Relaxed structures from a DFT study of the rock-salt TiN(001) / bcc W(110) junction

They can include metastable forms and reference structures, such as a clean host or a free molecule. Learned potentials proposed many of the starting structures, and made any amorphous part.

The stack (60 N, 60 Ti and 74 W atoms), relaxed in r2SCAN under constraints:
194
Lattice="8.3488 0 0 -4.4031 12.8169 0 0 0 33" pbc="T T F"
N 0 0 6.5
Ti 2.087 0 6.5
N 4.174 0 6.5
Ti 6.262 0 6.5
Ti -0.038 2.136 6.5
N 2.049 2.136 6.5
Ti 4.136 2.136 6.5
N 6.223 2.136 6.5
N -0.076 4.272 6.5
Ti 2.011 4.272 6.5
N 4.098 4.272 6.5
Ti 6.185 4.272 6.5
N -2.202 6.408 6.5
Ti -0.114 6.408 6.5
N 1.973 6.408 6.5
Ti 4.06 6.408 6.5
Ti -2.24 8.545 6.5
N -0.152 8.545 6.5
Ti 1.935 8.545 6.5
N 4.022 8.545 6.5
N -2.278 10.681 6.5
Ti -0.191 10.681 6.5
N 1.897 10.681 6.5
Ti 3.984 10.681 6.5
Ti 0 0 8.618
N 2.087 0 8.618
Ti 4.174 0 8.618
N 6.262 0 8.618
N -0.038 2.136 8.618
Ti 2.049 2.136 8.618
N 4.136 2.136 8.618
Ti 6.223 2.136 8.618
Ti -0.076 4.272 8.618
N 2.011 4.272 8.618
Ti 4.098 4.272 8.618
N 6.185 4.272 8.618
Ti -2.202 6.408 8.618
N -0.114 6.408 8.618
Ti 1.973 6.408 8.618
N 4.06 6.408 8.618
N -2.24 8.545 8.618
Ti -0.152 8.545 8.618
N 1.935 8.545 8.618
Ti 4.022 8.545 8.618
Ti -2.278 10.681 8.618
N -0.191 10.681 8.618
Ti 1.897 10.681 8.618
N 3.984 10.681 8.618
Ti -0.044 2.117 10.736
Ti 4.134 2.118 10.71
N -0.079 4.267 10.725
Ti 2.01 4.251 10.709
N 4.095 4.262 10.737
Ti 6.178 4.257 10.706
N -2.202 6.41 10.721
Ti -0.116 6.415 10.699
N 1.973 6.41 10.718
Ti 4.061 6.405 10.699
Ti -2.233 8.562 10.706
N -0.149 8.558 10.737
Ti 1.935 8.568 10.708
N 4.025 8.553 10.725
Ti -0.188 10.702 10.71
Ti 3.99 10.703 10.735
N 0 0.001 10.762
Ti 2.082 0.004 10.759
N 4.174 0.001 10.785
Ti 6.267 -0.001 10.759
N 2.048 2.127 10.763
N 6.216 2.128 10.76
N -2.27 10.691 10.76
N 1.897 10.693 10.762
N -0.051 2.132 12.845
Ti -0.088 4.268 12.812
N 2.002 4.268 12.806
N 6.171 4.267 12.805
Ti -2.202 6.411 12.816
N -0.115 6.418 12.794
Ti 1.973 6.411 12.808
N 4.06 6.404 12.794
N -2.226 8.555 12.805
N 1.943 8.554 12.806
Ti 4.033 8.554 12.813
N 3.996 10.689 12.845
Ti 0 0.002 12.896
N 2.093 0.002 12.914
Ti 4.174 0.003 12.922
N 6.256 0.003 12.914
Ti 2.072 2.136 12.908
N 4.124 2.122 12.912
Ti 6.172 2.14 12.911
Ti 4.087 4.249 12.855
Ti -0.142 8.572 12.855
Ti -2.227 10.681 12.91
N -0.179 10.7 12.912
Ti 1.873 10.685 12.907
Ti -0.077 2.256 14.925
N -0.099 4.325 14.884
N 4.066 4.332 14.922
Ti 1.981 4.352 14.867
Ti 6.163 4.364 14.872
N -2.202 6.413 14.918
Ti -0.111 6.393 14.867
N 1.972 6.412 14.881
Ti 4.056 6.431 14.867
Ti -2.218 8.46 14.872
N -0.121 8.493 14.922
Ti 1.963 8.472 14.867
N 4.043 8.499 14.884
Ti 4.022 10.569 14.925
Ti 1.978 0.034 15.033
N 2.021 2.238 14.992
N 6.173 2.235 14.971
N -2.228 10.589 14.971
N 1.924 10.586 14.992
Ti 1.969 12.786 15.033
Ti 4.116 2.083 15.144
Ti -0.171 10.742 15.143
N 0 0.003 15.215
N 4.175 0.004 15.402
W -0.138 4.497 17.029
W 4.02 4.511 17.014
W -2.201 6.415 17.044
W 1.971 6.413 17.013
W -0.074 8.319 17.015
W 4.081 8.33 17.028
W 1.964 2.665 17.116
W 6.083 2.82 17.071
W -2.14 10.007 17.071
W 1.983 10.166 17.115
W 2.866 0.094 17.413
W -0.28 1.238 17.362
W 4.226 11.594 17.36
W 1.083 12.735 17.413
W 2.414 5.078 19.344
W -0.613 6.017 19.323
W 4.566 6.817 19.324
W 1.54 7.756 19.343
W 3.381 2.55 19.398
W 0.258 3.39 19.43
W 5.538 4.279 19.382
W -1.584 8.555 19.383
W 3.695 9.444 19.43
W 0.572 10.283 19.399
W 1.138 0.854 19.527
W 6.407 1.712 19.545
W -2.455 11.122 19.544
W 2.813 11.979 19.528
W 4.177 0.008 19.628
W 3.967 4.718 21.63
W 0.886 5.571 21.625
W -2.198 6.418 21.625
W 3.068 7.264 21.625
W -0.014 8.117 21.63
W 2.635 0.443 21.733
W -0.42 1.3 21.71
W 4.843 2.17 21.697
W 1.781 3.015 21.666
W -1.303 3.883 21.662
W 5.257 8.952 21.662
W 2.172 9.82 21.666
W -0.89 10.665 21.698
W 4.373 11.535 21.71
W 1.317 12.393 21.733
W 4.178 0.01 23.91
W 1.102 0.864 23.91
W 6.374 1.719 23.91
W 3.298 2.573 23.91
W 0.221 3.428 23.91
W 5.494 4.282 23.91
W 2.417 5.136 23.91
W -0.659 5.991 23.91
W 4.613 6.845 23.91
W 1.536 7.7 23.91
W -1.54 8.554 23.91
W 3.732 9.409 23.91
W 0.656 10.263 23.91
W -2.421 11.118 23.91
W 2.852 11.972 23.91
W 2.64 0.437 26.147
W -0.436 1.291 26.147
W 4.836 2.146 26.147
W 1.759 3 26.147
W -1.317 3.855 26.147
W 3.955 4.709 26.147
W 0.879 5.564 26.147
W -2.198 6.418 26.147
W 3.075 7.273 26.147
W -0.002 8.127 26.147
W -3.078 8.982 26.147
W 2.194 9.836 26.147
W -0.882 10.69 26.147
W -3.959 11.545 26.147
W 1.313 12.399 26.147

The stack (60 N, 60 Ti and 71 W atoms), relaxed in r2SCAN under constraints:
191
Lattice="8.3488 0 0 -4.4031 12.8169 0 0 0 33" pbc="T T F"
N 0 0 6.5
Ti 2.087 0 6.5
N 4.174 0 6.5
Ti 6.262 0 6.5
Ti -0.038 2.136 6.5
N 2.049 2.136 6.5
Ti 4.136 2.136 6.5
N 6.223 2.136 6.5
N -0.076 4.272 6.5
Ti 2.011 4.272 6.5
N 4.098 4.272 6.5
Ti 6.185 4.272 6.5
N -2.202 6.408 6.5
Ti -0.114 6.408 6.5
N 1.973 6.408 6.5
Ti 4.06 6.408 6.5
Ti -2.24 8.545 6.5
N -0.152 8.545 6.5
Ti 1.935 8.545 6.5
N 4.022 8.545 6.5
N -2.278 10.681 6.5
Ti -0.191 10.681 6.5
N 1.897 10.681 6.5
Ti 3.984 10.681 6.5
Ti 0 0 8.618
N 2.087 0 8.618
Ti 4.174 0 8.618
N 6.262 0 8.618
N -0.038 2.136 8.618
Ti 2.049 2.136 8.618
N 4.136 2.136 8.618
Ti 6.223 2.136 8.618
Ti -0.076 4.272 8.618
N 2.011 4.272 8.618
Ti 4.098 4.272 8.618
N 6.185 4.272 8.618
Ti -2.202 6.408 8.618
N -0.114 6.408 8.618
Ti 1.973 6.408 8.618
N 4.06 6.408 8.618
N -2.24 8.545 8.618
Ti -0.152 8.545 8.618
N 1.935 8.545 8.618
Ti 4.022 8.545 8.618
Ti -2.278 10.681 8.618
N -0.191 10.681 8.618
Ti 1.897 10.681 8.618
N 3.984 10.681 8.618
Ti -0.043 2.118 10.699
N 2.044 2.131 10.735
Ti 4.132 2.115 10.721
N 6.22 2.127 10.742
N -0.08 4.269 10.727
Ti 2.008 4.27 10.695
N 4.096 4.274 10.724
Ti 6.183 4.27 10.698
N -2.199 6.416 10.736
Ti -0.113 6.426 10.71
N 1.974 6.415 10.73
Ti 4.064 6.426 10.704
Ti -2.233 8.56 10.719
Ti 1.939 8.566 10.727
N -2.276 10.679 10.744
Ti -0.186 10.684 10.743
Ti 3.985 10.684 10.737
Ti -2.319 12.8 10.746
Ti 1.857 12.802 10.723
N -0.149 8.554 10.757
N 4.027 8.552 10.752
N 1.9 10.685 10.772
N -0.229 12.808 10.759
N 3.942 12.813 10.76
N -0.053 2.125 12.83
Ti 2.033 2.14 12.847
N 4.123 2.13 12.816
Ti -0.096 4.259 12.826
N 2.002 4.275 12.793
Ti 4.104 4.288 12.82
N 6.179 4.273 12.804
N -0.11 6.415 12.812
Ti 1.968 6.405 12.834
N 4.07 6.417 12.813
N 1.945 8.551 12.849
N 2.086 -0.001 12.87
Ti 6.207 2.111 12.868
Ti -2.184 6.436 12.854
N -2.224 8.551 12.883
Ti -0.14 8.568 12.919
Ti 4.04 8.551 12.888
Ti -2.268 10.684 12.852
N -0.18 10.683 12.923
Ti 1.912 10.689 12.944
N 3.989 10.68 12.901
Ti -0.227 12.797 12.929
N 1.852 12.809 12.898
Ti 3.925 12.802 12.914
Ti 2.052 0.005 14.928
N 6.159 2.128 14.91
N 2.013 2.188 14.89
Ti 4.09 2.224 14.873
N -0.118 4.242 14.878
Ti 2.005 4.273 14.88
N 4.102 4.318 14.885
Ti 6.163 4.278 14.889
N -2.164 6.44 14.898
Ti -0.101 6.365 14.884
N 1.972 6.351 14.884
Ti 4.072 6.396 14.907
Ti 1.987 8.49 14.925
N -0.004 0.023 15.02
Ti -0.064 2.155 14.957
N 4.068 8.502 14.989
Ti -2.217 8.589 15.011
N -0.097 8.556 15.024
Ti 4.074 10.643 15.016
N -2.269 10.678 14.993
Ti -0.23 10.684 15.02
N 1.934 10.677 15.048
Ti 1.85 12.8 15.046
N -0.265 12.813 15.056
W 5.852 2.132 17.004
W 2.143 2.51 16.996
W -0.38 4.09 16.99
W 4.355 4.575 17.003
W 1.719 6.029 16.998
W -1.928 6.46 16.983
W 3.756 0.366 17.074
W -0.079 0.577 17.1
W 3.828 7.993 17.085
W 0.328 8.374 17.061
W 2.358 10.439 17.11
W 1.78 0.931 19.245
W 3.975 2.642 19.225
W 0.889 3.526 19.244
W 6.125 4.361 19.209
W 3.015 5.232 19.227
W -0.084 6.11 19.222
W -1.09 8.631 19.232
W 4.278 9.527 19.224
W -1.826 11.246 19.224
W 4.916 0.115 19.301
W 7.094 1.815 19.286
W 5.138 6.918 19.253
W 2.07 7.853 19.258
W 1.112 10.333 19.308
W 3.465 12.026 19.254
W 3.268 0.53 21.476
W 0.203 1.379 21.49
W 5.466 2.248 21.477
W 2.394 3.091 21.471
W -0.7 3.955 21.473
W 4.562 4.795 21.472
W 1.466 5.664 21.47
W -1.617 6.505 21.465
W 3.644 7.369 21.473
W 0.559 8.217 21.479
W -2.515 9.06 21.483
W 2.78 9.935 21.484
W -0.322 10.777 21.482
W -3.337 11.63 21.465
W 1.928 12.49 21.509
W 4.779 0.101 23.715
W 1.702 0.955 23.715
W 6.974 1.81 23.715
W 3.898 2.664 23.715
W 0.822 3.519 23.715
W 6.094 4.373 23.715
W 3.017 5.228 23.715
W -0.059 6.082 23.715
W 5.213 6.937 23.715
W 2.137 7.791 23.715
W -0.94 8.646 23.715
W 4.333 9.5 23.715
W 1.256 10.355 23.715
W -1.82 11.209 23.715
W 3.452 12.063 23.715
W 3.24 0.528 25.952
W 0.164 1.383 25.952
W 5.436 2.237 25.952
W 2.36 3.092 25.952
W -0.717 3.946 25.952
W 4.556 4.801 25.952
W 1.479 5.655 25.952
W -1.597 6.509 25.952
W 3.675 7.364 25.952
W 0.599 8.218 25.952
W -2.478 9.073 25.952
W 2.794 9.927 25.952
W -0.282 10.782 25.952
W -3.359 11.636 25.952
W 1.914 12.491 25.952

One of the parted halves (60 N and 60 Ti atoms), relaxed in r2SCAN with the first 48 atoms held:
120
Lattice="8.3488 0 0 -4.4031 12.8169 0 0 0 33" pbc="T T F"
N 0 0 6.5
Ti 2.087 0 6.5
N 4.174 0 6.5
Ti 6.262 0 6.5
Ti -0.038 2.136 6.5
N 2.049 2.136 6.5
Ti 4.136 2.136 6.5
N 6.223 2.136 6.5
N -0.076 4.272 6.5
Ti 2.011 4.272 6.5
N 4.098 4.272 6.5
Ti 6.185 4.272 6.5
N -2.202 6.408 6.5
Ti -0.114 6.408 6.5
N 1.973 6.408 6.5
Ti 4.06 6.408 6.5
Ti -2.24 8.545 6.5
N -0.152 8.545 6.5
Ti 1.935 8.545 6.5
N 4.022 8.545 6.5
N -2.278 10.681 6.5
Ti -0.191 10.681 6.5
N 1.897 10.681 6.5
Ti 3.984 10.681 6.5
Ti 0 0 8.618
N 2.087 0 8.618
Ti 4.174 0 8.618
N 6.262 0 8.618
N -0.038 2.136 8.618
Ti 2.049 2.136 8.618
N 4.136 2.136 8.618
Ti 6.223 2.136 8.618
Ti -0.076 4.272 8.618
N 2.011 4.272 8.618
Ti 4.098 4.272 8.618
N 6.185 4.272 8.618
Ti -2.202 6.408 8.618
N -0.114 6.408 8.618
Ti 1.973 6.408 8.618
N 4.06 6.408 8.618
N -2.24 8.545 8.618
Ti -0.152 8.545 8.618
N 1.935 8.545 8.618
Ti 4.022 8.545 8.618
Ti -2.278 10.681 8.618
N -0.191 10.681 8.618
Ti 1.897 10.681 8.618
N 3.984 10.681 8.618
N 0 0 10.73
N 4.174 0 10.73
N 2.049 2.136 10.73
N 6.224 2.136 10.73
N -0.076 4.272 10.73
N 4.098 4.272 10.73
N -2.202 6.408 10.73
N 1.973 6.408 10.73
N -0.152 8.545 10.73
N 4.022 8.545 10.73
N -2.278 10.681 10.73
N 1.897 10.681 10.73
Ti 2.087 0 10.76
Ti 6.262 0 10.761
Ti -0.038 2.136 10.76
Ti 4.136 2.136 10.76
Ti 2.011 4.272 10.76
Ti 6.186 4.272 10.76
Ti -0.114 6.409 10.76
Ti 4.06 6.408 10.761
Ti -2.24 8.545 10.761
Ti 1.935 8.544 10.76
Ti -0.191 10.681 10.76
Ti 3.984 10.681 10.761
Ti 0 0 12.849
Ti 4.175 0 12.849
Ti 2.049 2.137 12.849
Ti 6.224 2.136 12.849
Ti -0.076 4.272 12.849
Ti 4.098 4.272 12.849
Ti -2.202 6.409 12.849
Ti 1.973 6.408 12.849
Ti -0.153 8.545 12.849
Ti 4.022 8.545 12.849
Ti -2.278 10.68 12.849
Ti 1.897 10.68 12.849
N 2.087 0 12.86
N 6.262 0 12.86
N -0.038 2.136 12.86
N 4.136 2.136 12.859
N 2.011 4.273 12.86
N 6.185 4.273 12.86
N -0.114 6.408 12.86
N 4.06 6.408 12.86
N -2.24 8.544 12.859
N 1.935 8.544 12.86
N -0.191 10.681 12.86
N 3.984 10.681 12.86
Ti 2.088 0 14.853
Ti 6.262 0 14.853
Ti -0.038 2.136 14.853
Ti 4.137 2.136 14.853
Ti 2.011 4.272 14.853
Ti 6.186 4.272 14.853
Ti -0.114 6.409 14.853
Ti 4.06 6.408 14.853
Ti -2.24 8.545 14.853
Ti 1.935 8.545 14.853
Ti -0.191 10.681 14.853
Ti 3.984 10.681 14.853
N 0 0 15.026
N 4.174 0 15.026
N 2.049 2.136 15.026
N 6.224 2.136 15.026
N -0.076 4.272 15.026
N 4.098 4.272 15.026
N -2.201 6.408 15.026
N 1.973 6.409 15.026
N -0.152 8.545 15.026
N 4.022 8.545 15.026
N -2.278 10.681 15.026
N 1.896 10.681 15.026

One of the parted halves (75 W atoms), relaxed in r2SCAN with the first 30 atoms held:
75
Lattice="8.3488 0 0 -4.4031 12.8169 0 0 0 33" pbc="T T F"
W 7.513 0.434 23.741
W 4.437 1.288 23.741
W 1.36 2.143 23.741
W 6.633 2.997 23.741
W 3.556 3.852 23.741
W 0.48 4.706 23.741
W 5.752 5.561 23.741
W 2.676 6.415 23.741
W -0.401 7.269 23.741
W 4.871 8.124 23.741
W 1.795 8.978 23.741
W -1.282 9.833 23.741
W 3.991 10.687 23.741
W 0.914 11.542 23.741
W -2.162 12.396 23.741
W 0.703 0.007 25.978
W 5.975 0.861 25.978
W 2.899 1.715 25.978
W -0.178 2.57 25.978
W 5.094 3.424 25.978
W 2.018 4.279 25.978
W -1.059 5.133 25.978
W 4.214 5.988 25.978
W 1.137 6.842 25.978
W -1.939 7.697 25.978
W 3.333 8.551 25.978
W 0.257 9.406 25.978
W -2.82 10.26 25.978
W 2.453 11.115 25.978
W -0.624 11.969 25.978
W 0.701 0.009 17.1
W 5.975 0.862 17.1
W 2.898 1.717 17.1
W -0.179 2.572 17.1
W 5.094 3.425 17.1
W 2.017 4.28 17.1
W -1.06 5.135 17.1
W 4.214 5.989 17.1
W 1.137 6.843 17.1
W -1.94 7.698 17.1
W 3.334 8.552 17.1
W 0.256 9.407 17.101
W -2.82 10.262 17.1
W 2.452 11.115 17.1
W -0.624 11.971 17.101
W 7.513 0.435 19.257
W 4.437 1.289 19.258
W 1.36 2.144 19.258
W 6.633 2.998 19.258
W 3.556 3.853 19.258
W 0.479 4.707 19.258
W 5.752 5.562 19.258
W 2.675 6.416 19.258
W -0.401 7.27 19.258
W 4.871 8.125 19.258
W 1.795 8.979 19.258
W -1.282 9.834 19.258
W 3.991 10.688 19.258
W 0.914 11.543 19.258
W -2.162 12.397 19.258
W 0.702 0.007 21.501
W 5.975 0.862 21.501
W 2.898 1.716 21.501
W -0.178 2.57 21.501
W 5.094 3.425 21.501
W 2.018 4.279 21.501
W -1.059 5.134 21.501
W 4.213 5.988 21.501
W 1.137 6.843 21.501
W -1.939 7.697 21.501
W 3.333 8.552 21.501
W 0.256 9.406 21.501
W -2.82 10.261 21.501
W 2.452 11.115 21.501
W -0.624 11.97 21.501
